Relaxed surfaces of TiO2 (I4/m)

Miller indices refer to the conventional cell with roughly a = 10.2 Å, c = 3.0 Å. A slab's termination, or an adsorbate's site, needn't be the most stable one. Unless it was free, the lattice is the bulk crystal's, which may come from another functional.

A (100) slab with H2O added as an adsorbate (2 H, 33 O and 16 Ti atoms), relaxed in r2SCAN+U with the first 12 atoms held:
51
Lattice="5.9445 0 0 0 10.2012 0 0 0 25.7162" pbc="T T F"
O 2.966 8.462 6.175
O 5.938 8.461 6.176
O 1.481 0.46 7.249
O 4.452 0.462 7.247
Ti 1.48 8.832 7.187
Ti 4.452 8.834 7.188
O 1.479 2.895 7.351
O 4.452 2.892 7.351
Ti 2.964 1.862 7.665
Ti 5.938 1.863 7.665
O 2.967 8.518 8.622
O 5.938 8.518 8.622
O 2.964 1.694 9.491
O 5.936 1.694 9.491
Ti 2.969 8.403 10.457
Ti 5.937 8.402 10.457
O 4.45 7.229 10.65
O 1.478 7.23 10.663
O 1.476 9.781 10.692
O 4.449 9.785 10.697
Ti 1.477 1.42 10.863
Ti 4.45 1.436 10.874
O 1.475 3.52 11.227
O 4.45 3.518 11.234
O 2.957 1.584 12.03
O 5.94 1.584 12.031
Ti 0.004 3.682 12.406
Ti 2.945 3.684 12.407
O 2.962 5.539 12.57
O 5.941 5.536 12.573
O 2.963 8.095 12.558
O 5.936 8.095 12.557
Ti 4.445 6.919 12.744
Ti 1.473 6.947 12.757
O 4.441 3.346 13.728
O 1.481 3.415 13.785
O 1.475 6.937 14.633
O 4.453 6.888 14.582
Ti 4.447 3.262 15.539
Ti 1.461 3.257 15.688
O 3.04 4.717 15.808
O 5.867 4.697 15.821
O 5.923 2.226 15.91
O 2.965 2.262 15.996
Ti 2.971 6.507 15.977
Ti 5.925 6.502 15.983
O 4.45 6.866 17.026
O 1.473 6.614 17.095
O 1.399 3.858 17.837
H 1.436 4.842 17.836
H 2.16 3.559 18.346

A (100) slab with H2O added as an adsorbate (2 H, 33 O and 16 Ti atoms), relaxed in r2SCAN+U with the first 12 atoms held:
51
Lattice="5.9445 0 0 0 10.2012 0 0 0 25.7162" pbc="T T F"
O 2.966 8.462 6.175
O 5.938 8.461 6.176
O 1.481 0.46 7.249
O 4.452 0.462 7.247
Ti 1.48 8.832 7.187
Ti 4.452 8.834 7.188
O 1.479 2.895 7.351
O 4.452 2.892 7.351
Ti 2.964 1.862 7.665
Ti 5.938 1.863 7.665
O 2.967 8.518 8.622
O 5.938 8.518 8.622
O 2.965 1.673 9.49
O 5.938 1.673 9.49
Ti 2.969 8.381 10.46
Ti 5.942 8.388 10.452
O 1.472 7.221 10.634
O 4.461 7.22 10.638
O 1.479 9.767 10.705
O 4.45 9.767 10.704
Ti 1.481 1.406 10.864
Ti 4.454 1.405 10.865
O 1.477 3.486 11.202
O 4.455 3.486 11.203
O 2.966 1.571 12.033
O 5.939 1.567 12.037
Ti 2.965 3.664 12.369
Ti 5.937 3.672 12.371
O 2.97 5.506 12.463
O 5.938 5.515 12.482
O 2.966 8.061 12.545
O 5.938 8.074 12.603
Ti 1.484 6.873 12.736
Ti 4.442 6.879 12.735
O 1.482 3.436 13.742
O 4.452 3.435 13.745
O 1.533 6.74 14.545
H 5.906 8.973 14.5
O 4.403 6.746 14.556
O 5.826 8.834 15.457
Ti 1.471 3.343 15.583
Ti 4.464 3.332 15.586
O 2.966 2.3 15.9
O 5.943 2.288 15.933
O 5.943 4.754 15.925
H 0.367 9.541 15.896
O 2.963 4.697 16.019
Ti 2.969 6.517 16.012
Ti 5.932 6.661 16.015
O 4.441 6.892 17.042
O 1.489 6.959 17.015

A (100) slab with NH3 added as an adsorbate (3 H, 1 N, 32 O and 16 Ti atoms), relaxed in r2SCAN+U with the first 12 atoms held:
52
Lattice="5.9445 0 0 0 10.2012 0 0 0 25.7162" pbc="T T F"
O 2.966 8.462 6.175
O 5.938 8.461 6.176
O 1.481 0.46 7.249
O 4.452 0.462 7.247
Ti 1.48 8.832 7.187
Ti 4.452 8.834 7.188
O 1.479 2.895 7.351
O 4.452 2.892 7.351
Ti 2.964 1.862 7.665
Ti 5.938 1.863 7.665
O 2.967 8.518 8.622
O 5.938 8.518 8.622
O 2.965 1.676 9.49
O 5.938 1.675 9.49
Ti 2.969 8.382 10.459
Ti 5.941 8.385 10.453
O 1.475 7.22 10.639
O 4.458 7.22 10.639
O 1.478 9.769 10.705
O 4.451 9.769 10.705
Ti 1.481 1.407 10.865
Ti 4.454 1.407 10.864
O 1.478 3.494 11.204
O 4.456 3.494 11.204
O 2.966 1.574 12.032
O 5.938 1.571 12.036
Ti 2.965 3.67 12.369
Ti 5.937 3.677 12.373
O 2.968 5.514 12.484
O 5.941 5.52 12.506
O 2.966 8.071 12.548
O 5.938 8.074 12.585
Ti 1.483 6.888 12.746
Ti 4.444 6.889 12.745
O 1.483 3.429 13.742
O 4.451 3.429 13.743
O 1.536 6.787 14.568
O 4.396 6.786 14.568
H 5.93 9.064 14.586
Ti 1.466 3.339 15.583
Ti 4.47 3.338 15.583
N 5.936 8.917 15.594
O 2.968 2.3 15.909
O 5.941 2.283 15.937
O 5.939 4.753 15.904
O 2.967 4.694 16.012
Ti 2.97 6.506 16.018
Ti 5.941 6.692 16.036
H 0.804 9.4 15.963
H 5.129 9.4 15.974
O 1.501 6.924 17.049
O 4.435 6.922 17.05

A (100) slab (32 O and 16 Ti atoms), relaxed in r2SCAN+U with the first 12 atoms held:
48
Lattice="5.9445 0 0 0 10.2012 0 0 0 25.7162" pbc="T T F"
O 2.966 8.462 6.175
O 5.938 8.461 6.176
O 1.481 0.46 7.249
O 4.452 0.462 7.247
Ti 1.48 8.832 7.187
Ti 4.452 8.834 7.188
O 1.479 2.895 7.351
O 4.452 2.892 7.351
Ti 2.964 1.862 7.665
Ti 5.938 1.863 7.665
O 2.967 8.518 8.622
O 5.938 8.518 8.622
O 2.965 1.68 9.489
O 5.938 1.68 9.489
Ti 2.969 8.387 10.457
Ti 5.941 8.388 10.456
O 1.48 7.225 10.649
O 4.453 7.225 10.649
O 1.478 9.775 10.702
O 4.451 9.775 10.702
Ti 1.481 1.411 10.865
Ti 4.453 1.411 10.865
O 1.48 3.516 11.194
O 4.452 3.516 11.194
O 2.966 1.591 12.027
O 5.938 1.591 12.027
Ti 2.965 3.695 12.356
Ti 5.937 3.695 12.356
O 2.968 5.534 12.519
O 5.941 5.533 12.519
O 2.966 8.084 12.569
O 5.938 8.083 12.569
Ti 1.477 6.92 12.762
Ti 4.45 6.921 12.762
O 1.481 3.427 13.732
O 4.453 3.427 13.732
O 1.48 6.794 14.597
O 4.453 6.795 14.597
Ti 1.481 3.246 15.557
Ti 4.453 3.246 15.557
O 2.967 2.217 15.876
O 5.939 2.215 15.871
O 5.939 4.648 15.972
O 2.966 4.651 15.97
Ti 2.967 6.479 16.03
Ti 5.939 6.479 16.031
O 1.48 6.85 17.043
O 4.453 6.849 17.043
